Relaxed crystal structures

LiBiCu2F8 (I422), relaxed in r2SCAN:
{"group": "I422", "cell": {"a": 5.329, "c": 10.32}, "sites": [["Li", "2a", 0, 0, 0], ["Bi", "2b", 0, 0, 0.5], ["Cu", "4d", 0, 0.5, 0.25], ["F", "16k", 0.1773, 0.3154, 0.8775]]}

Rb3CuF5 (P4/mbm), relaxed in r2SCAN:
{"group": "P4/mbm", "cell": {"a": 5.902, "c": 9.469}, "sites": [["Cu", "2d", 0, 0.5, 0], ["F", "4g", 0.2273, 0.7273, 0], ["F", "4f", 0, 0.5, 0.2065], ["Rb", "4e", 0, 0, 0.2037], ["Rb", "2c", 0, 0.5, 0.5], ["F", "2b", 0, 0, 0.5]]}

K4CuF6 (I4/mmm), relaxed in r2SCAN:
{"group": "I4/mmm", "cell": {"a": 3.955, "c": 23.555}, "sites": [["Cu", "2a", 0, 0, 0], ["F", "4c", 0, 0.5, 0], ["F", "4e", 0, 0, 0.0851], ["K", "4e", 0, 0, 0.4189], ["K", "4e", 0, 0, 0.1951], ["F", "4e", 0, 0, 0.3059]]}

K4CuF6 (I4/mmm), relaxed in HSE06:
{"group": "I4/mmm", "cell": {"a": 4.08, "c": 23.273}, "sites": [["Cu", "2a", 0, 0, 0], ["F", "4c", 0, 0.5, 0], ["F", "4e", 0, 0, 0.0828], ["K", "4e", 0, 0, 0.4211], ["K", "4e", 0, 0, 0.1945], ["F", "4e", 0, 0, 0.3062]]}

K7Cu2F11 (Amm2), relaxed in r2SCAN:
{"group": "Amm2", "cell": {"a": 3.874, "b": 30.047, "c": 5.762}, "sites": [["K", "2b", 0.5, 0, 0], ["F", "2b", 0.5, 0, 0.5101], ["K", "4d", 0, 0.0633, 0.4834], ["F", "4d", 0, 0.0561, 0.0259], ["K", "4e", 0.5, 0.1157, -0.0421], ["F", "4d", 0, 0.1588, 0.1768], ["F", "4d", 0, 0.1409, 0.6773], ["Cu", "4d", 0, 0.2007, -0.0675], ["F", "4e", 0.5, 0.2028, -0.0622], ["K", "4e", 0.5, 0.2008, 0.4408], ["F", "4d", 0, 0.2565, 0.1959]]}

Pb2CuF6 (Cmcm), relaxed in r2SCAN:
{"group": "Cmcm", "cell": {"a": 4.018, "b": 30.673, "c": 4.239}, "sites": [["Cu", "4c", 0, 0.0336, 0.25], ["F", "4c", 0, 0.971, 0.25], ["F", "4c", 0, 0.0939, 0.25], ["F", "4c", 0, 0.5398, 0.25], ["Pb", "4c", 0, 0.3953, 0.25], ["F", "4c", 0, 0.8477, 0.25], ["F", "4c", 0, 0.6529, 0.25], ["Pb", "4c", 0, 0.2009, 0.25], ["F", "4c", 0, 0.7524, 0.25]]}

Tl2CuF4 (Cmce), relaxed in r2SCAN:
{"group": "Cmce", "cell": {"a": 13.521, "b": 5.924, "c": 5.924}, "sites": [["Cu", "4a", 0, 0, 0], ["Tl", "8d", 0.3553, 0, 0], ["F", "8d", 0.1418, 0, 0], ["F", "8f", 0, 0.2288, 0.2288]]}

Tl7Cu2F11 (Amm2), relaxed in r2SCAN:
{"group": "Amm2", "cell": {"a": 3.886, "b": 31.294, "c": 6.163}, "sites": [["Tl", "2b", 0.5, 0, 0], ["F", "2b", 0.5, 0, 0.4244], ["Tl", "4d", 0, 0.0583, 0.4995], ["F", "4d", 0, 0.0521, 0.1229], ["Tl", "4e", 0.5, 0.1166, -0.0627], ["F", "4d", 0, 0.1604, 0.1512], ["F", "4d", 0, 0.1495, 0.6908], ["Cu", "4d", 0, 0.2044, -0.0604], ["F", "4e", 0.5, 0.2042, -0.0571], ["Tl", "4e", 0.5, 0.1977, 0.4507], ["F", "4d", 0, 0.2535, 0.2219]]}

CsTl2CuF5 (P4/mbm), relaxed in r2SCAN:
{"group": "P4/mbm", "cell": {"a": 5.962, "c": 9.713}, "sites": [["Cu", "2d", 0, 0.5, 0], ["F", "4g", 0.2276, 0.7276, 0], ["F", "4f", 0, 0.5, 0.1968], ["Tl", "4e", 0, 0, 0.2006], ["Cs", "2c", 0, 0.5, 0.5], ["F", "2b", 0, 0, 0.5]]}

Rb3CuF5 (I4/mcm), relaxed in r2SCAN:
{"group": "I4/mcm", "cell": {"a": 7.769, "c": 11.217}, "sites": [["Rb", "4a", 0, 0, 0.25], ["Rb", "8h", 0.6756, 0.1756, 0], ["Cu", "4b", 0, 0.5, 0.25], ["F", "4c", 0, 0, 0], ["F", "16l", 0.1496, 0.6496, 0.1694]]}

Rb3CuF5 (Immm), relaxed in r2SCAN:
{"group": "Immm", "cell": {"a": 4.346, "b": 6.033, "c": 12.548}, "sites": [["Cu", "2a", 0, 0, 0], ["F", "2b", 0.5, 0, 0], ["Rb", "2c", 0.5, 0.5, 0], ["Rb", "4j", 0.5, 0, 0.2105], ["F", "8l", 0, 0.2274, 0.1126]]}
